Relaxed surfaces of Mo3N2 (C2/m)

Miller indices refer to the conventional cell with roughly a = 5.2 Å, b = 9.0 Å, c = 5.2 Å, beta = 109.5°. A slab's termination, or an adsorbate's site, needn't be the most stable one. Unless it was free, the lattice is the bulk crystal's, which may come from another functional.

A (131) slab (30 Mo and 20 N atoms), relaxed in r2SCAN:
50
Lattice="6.6576 0 0 -2.6598 7.9795 0 0 0 23.2751" pbc="T T F"
N 0.211 2.255 6.662
N 3.149 0.972 7.15
N 1.625 4.913 7.167
N 3.181 7.511 7.338
Mo 1.069 0.528 7.54
Mo 5.13 1.631 7.521
Mo -0.269 4.069 7.524
Mo 1.133 6.975 7.519
Mo 2.338 2.873 7.557
Mo 3.558 5.507 7.56
Mo 3.068 0.95 9.413
Mo 4.377 3.453 9.446
N 0.968 0.286 9.544
N 2.243 3.024 9.543
N -0.312 4.295 9.495
Mo 1.654 5.123 9.488
N 3.788 5.603 9.523
Mo -0.783 6.355 9.526
Mo 2.862 7.701 9.503
Mo 0.2 2.245 9.65
Mo 5.081 1.69 11.503
Mo 1.023 6.836 11.47
N 3.016 0.961 11.587
N 4.303 3.652 11.638
Mo -0.228 4.299 11.612
N 2.973 7.641 11.638
Mo 2.176 3.004 11.663
N -1.068 6.342 11.688
Mo 0.926 0.467 11.805
Mo 3.525 5.613 11.773
Mo 1.748 5.058 13.626
Mo 2.732 0.948 13.749
N -0.294 4.279 13.732
N 0.98 7.018 13.731
N 4.818 1.7 13.752
Mo 0.294 2.18 13.787
N 2.26 3.009 13.781
Mo 4.228 3.85 13.829
Mo 3.084 7.582 13.772
Mo -1.12 6.353 13.862
Mo 5.047 1.796 15.715
Mo -0.39 4.43 15.718
Mo 0.879 6.776 15.735
Mo 0.815 0.328 15.757
Mo 2.217 3.235 15.751
Mo 3.476 5.672 15.754
N 2.765 7.772 15.937
N 0.323 2.39 16.108
N -1.201 6.331 16.125
N 1.737 5.048 16.613

A (10-1) slab (30 Mo and 20 N atoms), relaxed in r2SCAN:
50
Lattice="5.9654 0 0 0 8.916 0 0 0 23.2418" pbc="T T F"
N 2.959 1.605 6.692
N 2.959 7.311 6.692
N 5.903 4.458 7.313
Mo 1.712 0 7.547
Mo 1.473 2.763 7.459
Mo 4.414 2.904 7.499
N 2.904 4.458 7.46
Mo 4.414 6.012 7.499
Mo 1.473 6.153 7.459
Mo 4.202 0 7.553
Mo 5.822 1.628 9.359
Mo 5.822 7.288 9.359
N 1.477 0 9.504
N 4.494 0 9.533
N 1.491 3.013 9.513
Mo 3.183 4.458 9.484
Mo 5.824 4.458 9.479
N 1.491 5.903 9.513
Mo 3.073 1.59 9.581
Mo 3.073 7.326 9.581
Mo 4.398 2.892 11.464
Mo 4.398 6.024 11.464
Mo 1.629 0 11.578
N 0.002 1.464 11.621
N 0.002 4.458 11.621
N 2.985 4.458 11.621
N 0.002 7.452 11.621
Mo 4.341 0 11.664
Mo 1.573 2.892 11.777
Mo 1.573 6.024 11.777
N 1.476 0 13.709
N 4.493 0 13.738
Mo 2.897 1.59 13.661
N 4.479 3.013 13.729
N 4.479 5.903 13.729
Mo 2.897 7.326 13.661
Mo 0.146 4.458 13.763
Mo 2.787 4.458 13.758
Mo 0.148 1.628 13.883
Mo 0.148 7.288 13.883
Mo 1.768 0 15.689
Mo 4.258 0 15.695
Mo 1.556 2.904 15.743
Mo 1.556 6.012 15.743
Mo 4.497 2.763 15.783
N 3.066 4.458 15.782
Mo 4.497 6.153 15.783
N 0.067 4.458 15.929
N 3.011 1.605 16.549
N 3.011 7.311 16.549

A (001) slab (36 Mo and 24 N atoms), relaxed in r2SCAN:
60
Lattice="5.1494 0 0 0.0104 8.9249 0 0 0 29.1814" pbc="T T F"
N 0.333 0.784 7.612
N 0.412 3.712 7.62
N 0.343 6.638 7.605
Mo 1.31 2.145 8.521
Mo 1.312 5.275 8.523
Mo 1.302 8.17 8.537
Mo 3.799 6.661 8.649
Mo 3.788 0.764 8.651
Mo 3.979 3.722 8.701
N 4.687 8.169 9.722
N 2.157 3.702 9.826
Mo 0.496 0.808 10.81
Mo 3.056 2.096 10.778
Mo 0.329 3.719 10.787
Mo 3.049 5.312 10.807
Mo 0.51 6.609 10.789
Mo 2.867 8.172 10.806
N 3.887 0.698 12.182
N 1.289 2.202 12.161
N 3.82 3.719 12.179
N 1.32 5.183 12.16
N 3.863 6.683 12.18
N 1.236 8.179 12.159
Mo 2.24 0.719 13.529
Mo 4.659 2.302 13.516
Mo 2.086 3.605 13.5
Mo 4.824 5.174 13.517
Mo 2.082 6.765 13.53
Mo 4.656 8.063 13.515
N 0.417 0.721 14.591
N 2.997 5.184 14.591
Mo 3.744 0.724 15.652
Mo 1.338 2.305 15.667
Mo 3.912 3.603 15.651
Mo 1.17 5.194 15.664
Mo 3.908 6.763 15.681
Mo 1.335 8.066 15.665
N 2.097 0.745 16.999
N 4.758 2.189 17.023
N 2.131 3.685 17.001
N 4.674 5.185 17.022
N 2.174 6.649 17.002
N 4.705 8.166 17.021
Mo 0.339 0.635 18.372
Mo 3.126 2.196 18.375
Mo 0.335 3.759 18.393
Mo 2.945 5.056 18.375
Mo 0.516 6.649 18.394
Mo 2.938 8.272 18.404
N 3.837 6.666 19.355
N 1.307 2.199 19.459
Mo 2.195 0.679 20.53
Mo 2.195 3.707 20.533
Mo 2.015 6.646 20.48
Mo 4.692 2.198 20.645
Mo 4.682 5.093 20.658
Mo 4.684 8.223 20.66
N 0.501 0.659 21.569
N 0.502 3.73 21.577
N 0.433 6.656 21.561

A (11-1) slab (18 Mo and 12 N atoms), relaxed in r2SCAN with the first 10 atoms held:
30
Lattice="5.1494 0 0 -1.7263 5.7102 0 0 0 25.3776" pbc="T T F"
Mo 2.946 1.075 11.108
Mo 2.193 3.592 11.094
N 2.966 5.569 11.721
Mo 0.366 1.772 12.216
Mo -0.541 4.403 12.442
N 2.143 0.645 13.003
N 1.28 3.5 13.003
Mo 3.1 2.598 13.563
Mo 2.193 5.229 13.79
N -0.406 1.431 14.284
N 0.765 3.378 7.182
Mo -1.005 4.351 7.537
Mo -0.12 1.583 7.581
Mo 1.11 4.962 8.53
Mo 2.057 2.294 8.583
N 3.773 1.173 9.105
N 3.104 4.11 9.189
Mo 0.504 0.304 9.819
Mo -0.381 2.93 9.938
N 0.441 4.831 10.5
Mo 1.251 0.211 14.882
Mo 0.406 3.346 14.948
N 2.184 2.088 15.487
Mo 3.797 0.844 16.183
Mo 3.001 4.017 16.204
N -0.562 2.825 16.797
N 0.347 0.085 17.035
Mo 1.249 2.046 17.218
Mo 0.366 4.79 17.202
N 1.911 3.627 17.977
